Relaxed structures: Sc3PtGa5

One point defect at a time was put into Sc3PtGa5: Sc vacancy; Ga-on-Sc antisite; Pt-on-Sc antisite. The perfect cell has 27 atoms. Its lattice was held, and the atoms relaxed.

Sc3PtGa5 (started in P-62m), relaxed in PBEsol:
{"group": "P31m", "cell": {"a": 6.609, "c": 4.061}, "sites": [["Ga", "2b", "1/3", "2/3", 0.4999], ["Ga", "3c", 0, 0.2472, 0.5], ["Pt", "1a", 0, 0, 0], ["Sc", "3c", 0, 0.5799, 0]]}

A neutral Sc vacancy in Sc3PtGa5 (P-62m), 27-atom cell, relaxed in r2SCAN:
26
Lattice="6.6458 0 4.0935 -3.3229 5.7554 4.0935 -3.3229 -5.7554 4.0935" pbc="T T T"
Ga 0.817 -1.415 2.015
Ga 0.817 1.415 2.015
Ga -1.635 0 2.062
Sc -1.406 -2.437 4.11
Pt 0.004 0 4.089
Sc 2.79 0 4.078
Pt 6.585 0 4.095
Sc -1.406 2.437 4.11
Ga -0.001 -3.87 6.093
Ga 3.322 -1.924 6.131
Ga 0.818 -1.426 6.131
Ga 0.818 1.426 6.131
Ga 3.322 1.924 6.131
Ga -0.001 3.87 6.093
Ga -3.331 -1.89 6.2
Ga -1.639 0 6.19
Ga -3.331 1.89 6.2
Sc 1.927 -3.321 8.187
Sc -1.384 -2.402 8.175
Pt 0.044 0 8.185
Sc 2.827 0 8.206
Sc -1.384 2.402 8.175
Sc 1.927 3.321 8.187
Ga -1.651 0 10.153
Ga 0.825 -1.393 10.277
Ga 0.825 1.393 10.277

A neutral Sc vacancy in Sc3PtGa5 (P-62m), 27-atom cell, relaxed in PBEsol:
26
Lattice="6.6094 0 4.061 -3.3047 5.7239 4.061 -3.3047 -5.7239 4.061" pbc="T T T"
Ga 0.807 -1.415 2.002
Ga -1.629 0 2.045
Ga 0.807 1.415 2.002
Sc 2.784 0 4.044
Sc -1.405 -2.412 4.082
Pt 0.008 0 4.056
Pt 6.556 0 4.064
Sc -1.405 2.412 4.082
Ga -0.001 -3.857 6.028
Ga -0.001 3.857 6.028
Ga 3.304 -1.911 6.084
Ga 0.814 -1.423 6.08
Ga -1.626 0 6.139
Ga 0.814 1.423 6.08
Ga 3.304 1.911 6.084
Ga -3.318 -1.873 6.166
Ga -3.318 1.873 6.166
Sc 1.913 -3.3 8.123
Sc -1.369 -2.404 8.105
Pt 0.049 0 8.119
Sc 2.813 0 8.142
Sc -1.369 2.404 8.105
Sc 1.913 3.3 8.123
Ga -1.634 0 10.075
Ga 0.814 -1.393 10.194
Ga 0.814 1.393 10.194

A neutral Ga-on-Sc antisite in Sc3PtGa5 (P-62m), 27-atom cell, relaxed in r2SCAN:
27
Lattice="6.6458 0 4.0935 -3.3229 5.7554 4.0935 -3.3229 -5.7554 4.0935" pbc="T T T"
Ga -1.611 0 2.022
Ga 0.785 -1.465 2.105
Ga 0.785 1.465 2.105
Sc -1.405 -2.508 4.115
Pt -0.014 0 4.082
Sc -1.405 2.508 4.115
Sc 2.76 0 4.15
Ga -3.334 -1.867 6.115
Ga 3.332 -1.93 6.12
Ga 0.815 -1.439 6.12
Ga -1.616 0 6.124
Ga 0.815 1.439 6.12
Ga -3.334 1.867 6.115
Ga 3.332 1.93 6.12
Ga -0.001 -3.874 6.193
Ga -0.001 3.874 6.193
Sc 2.825 0 8.121
Sc 1.951 -3.35 8.171
Sc -1.439 -2.351 8.18
Pt -6.506 0 8.207
Ga -3.915 0 8.212
Pt 0.027 0 8.167
Sc -1.439 2.351 8.18
Sc 1.951 3.35 8.171
Ga 0.801 -1.423 10.191
Ga 0.801 1.423 10.191
Ga -1.604 0 10.267

A neutral Ga-on-Sc antisite in Sc3PtGa5 (P-62m), 27-atom cell, relaxed in PBEsol:
27
Lattice="6.6094 0 4.061 -3.3047 5.7239 4.061 -3.3047 -5.7239 4.061" pbc="T T T"
Ga -1.606 0 1.998
Ga 0.781 -1.459 2.089
Ga 0.781 1.459 2.089
Pt -0.019 0 4.049
Sc -1.398 -2.495 4.08
Sc 2.742 0 4.119
Sc -1.398 2.495 4.08
Ga -3.317 -1.857 6.061
Ga 3.313 -1.919 6.07
Ga 0.809 -1.433 6.072
Ga -1.611 0 6.073
Ga 0.809 1.433 6.072
Ga -3.317 1.857 6.061
Ga 3.313 1.919 6.07
Ga -0.003 -3.853 6.151
Ga -0.003 3.853 6.151
Sc 1.94 -3.331 8.107
Sc -1.436 -2.342 8.116
Pt -6.46 0 8.143
Ga -3.862 0 8.149
Pt 0.021 0 8.102
Sc 2.808 0 8.053
Sc -1.436 2.342 8.116
Sc 1.94 3.331 8.107
Ga 0.797 -1.417 10.109
Ga 0.797 1.417 10.109
Ga -1.595 0 10.198

A neutral Pt-on-Sc antisite in Sc3PtGa5 (P-62m), 27-atom cell, relaxed in r2SCAN:
27
Lattice="6.6458 0 4.0935 -3.3229 5.7554 4.0935 -3.3229 -5.7554 4.0935" pbc="T T T"
Ga 0.751 -1.483 2.1
Ga 0.751 1.483 2.1
Sc -1.46 -2.474 4.135
Pt -0.037 0 4.071
Sc 2.722 0 4.123
Sc -1.46 2.474 4.135
Ga -0.026 -3.931 6.11
Ga 3.305 -1.915 6.125
Ga 0.78 -1.465 6.098
Ga -1.629 0 6.1
Ga 5.016 0 6.099
Ga 0.78 1.465 6.098
Ga 3.305 1.915 6.125
Ga -0.026 3.931 6.11
Ga -3.398 -1.829 6.199
Ga -3.398 1.829 6.199
Sc -1.41 -2.404 8.147
Sc 2.775 0 8.148
Sc -1.41 2.404 8.147
Sc 1.932 -3.363 8.182
Pt -6.458 0 8.235
Pt -3.306 0 8.209
Pt 0.054 0 8.152
Sc 1.932 3.363 8.182
Ga 0.749 -1.43 10.216
Ga 0.749 1.43 10.216
Ga -1.582 0 10.305

A neutral Pt-on-Sc antisite in Sc3PtGa5 (P-62m), 27-atom cell, relaxed in PBEsol:
27
Lattice="6.6094 0 4.061 -3.3047 5.7239 4.061 -3.3047 -5.7239 4.061" pbc="T T T"
Ga 0.749 -1.479 2.093
Ga 0.749 1.479 2.093
Pt -0.045 0 4.042
Sc -1.452 -2.469 4.102
Sc 2.709 0 4.093
Sc -1.452 2.469 4.102
Ga 4.994 0 6.034
Ga -0.024 -3.912 6.064
Ga 3.291 -1.903 6.075
Ga -3.377 -1.819 6.144
Ga 0.778 -1.458 6.05
Ga -1.624 0 6.064
Ga 0.778 1.458 6.05
Ga -3.377 1.819 6.144
Ga 3.291 1.903 6.075
Ga -0.024 3.912 6.064
Sc 1.927 -3.346 8.117
Sc -1.404 -2.391 8.083
Pt -3.37 0 8.143
Pt 0.043 0 8.089
Sc 2.767 0 8.078
Sc -1.404 2.391 8.083
Sc 1.927 3.346 8.117
Pt -6.379 0 8.169
Ga 0.75 -1.427 10.128
Ga 0.75 1.427 10.128
Ga -1.57 0 10.23
